Relaxed structures: monolayer Bi2Te3 on MoSi2(110)

The learned potential PET-MAD placed the sheet on the contact. DFT then relaxed the sheet and the contact's outer planes.

The sheet on a slab of the contact (Bi2Mo4Si8Te3), relaxed in r2SCAN+rVV10:
17
Lattice="4.3721 0 0 -2.186 3.7863 0 0 0 31.1797" pbc="T T F"
Si 1.081 0.624 7.011
Si 1.105 3.163 7.011
Mo -1.093 1.893 7.081
Mo 0 0 9.316
Si 2.199 1.269 9.271
Si -0.013 2.517 9.271
Si 1.081 0.624 11.582
Mo -1.093 1.893 11.581
Si 1.105 3.163 11.582
Mo 0 0 13.835
Si 2.2 1.271 13.838
Si -0.014 2.517 13.833
Te 2.182 3.786 16.605
Bi -0.018 2.517 18.346
Te 2.175 1.258 20.366
Bi 2.172 3.782 22.45
Te -0.015 2.519 24.155

The sheet on a slab of the contact (Bi2Mo5Si10Te3), relaxed in r2SCAN+rVV10:
20
Lattice="4.3721 0 0 -2.186 3.7863 0 0 0 33.4701" pbc="T T F"
Si 2.199 1.269 7.019
Si -0.013 2.517 7.019
Mo 0 0 7.09
Si 1.081 0.624 9.281
Mo -1.093 1.893 9.32
Si 1.105 3.163 9.281
Mo 0 0 11.594
Si 2.199 1.269 11.577
Si -0.013 2.517 11.577
Si 1.081 0.624 13.872
Mo -1.093 1.893 13.869
Si 1.105 3.163 13.872
Mo 4.372 0 16.121
Si 2.2 1.271 16.133
Si -0.014 2.517 16.127
Te 2.183 3.786 18.891
Bi -0.017 2.516 20.632
Te 2.176 1.258 22.651
Bi 2.175 3.782 24.735
Te -0.013 2.518 26.44
